Relaxed crystal structures

RbGaSe2 (C2/c), relaxed in r2SCAN+rVV10:
{"group": "C2/c", "cell": {"a": 7.66, "b": 11.709, "c": 6.135, "beta": 116.18}, "sites": [["Rb", "4e", 0, 0.1356, 0.25], ["Ga", "4e", 0, 0.5054, 0.25], ["Se", "8f", 0.1923, 0.3876, 0.1145]]}

Rb3GaSe3 (C2/m), relaxed in r2SCAN+rVV10:
{"group": "C2/m", "cell": {"a": 9.13, "b": 13.526, "c": 8.048, "beta": 102.56}, "sites": [["Rb", "4g", 0, 0.1756, 0], ["Rb", "4h", 0, 0.2483, 0.5], ["Rb", "4i", 0.3911, 0, 0.1495], ["Ga", "4i", 0.1666, 0, 0.6519], ["Se", "4i", 0.1033, 0, 0.3354], ["Se", "8j", 0.2088, 0.3552, 0.2236]]}

Rb3Se5 (P1), relaxed in r2SCAN+rVV10:
{"group": "P1", "cell": {"a": 6.719, "b": 8.79, "c": 10.649, "alpha": 82.8, "beta": 69.22, "gamma": 70.74}, "sites": [["Rb", "1a", 0, 0, 0], ["Rb", "1a", 0.0867, 0.4725, 0.8523], ["Rb", "1a", 0.3043, 0.9916, 0.3505], ["Rb", "1a", 0.4026, 0.5049, 0.1623], ["Rb", "1a", 0.6469, 1.0037, 0.6801], ["Rb", "1a", 0.8146, 0.5264, 0.5159], ["Se", "1a", 0.0328, 0.1773, 0.6929], ["Se", "1a", 0.2867, 0.5953, 0.5232], ["Se", "1a", 0.2405, 0.7994, 0.6699], ["Se", "1a", 0.4503, 0.6938, 0.8215], ["Se", "1a", 0.4628, 0.1582, 0.9974], ["Se", "1a", 0.6624, 0.3215, 0.8351], ["Se", "1a", 0.6272, 0.2476, 0.3958], ["Se", "1a", 0.8417, 0.614, 0.1882], ["Se", "1a", 0.8128, 0.9707, 0.3379], ["Se", "1a", 0.93, 0.3319, 0.211]]}

RbGaSe3 (P21/c), relaxed in r2SCAN+rVV10:
{"group": "P2_1/c", "cell": {"a": 7.311, "b": 12.549, "c": 6.742, "beta": 101.34}, "sites": [["Rb", "4e", 0.2613, 0.0788, 0.2819], ["Ga", "4e", 0.1686, 0.7264, 0.1563], ["Se", "4e", 0.0165, 0.1687, 0.6567], ["Se", "4e", 0.2803, 0.5705, 0.3538], ["Se", "4e", 0.4451, 0.6745, 0.6276]]}
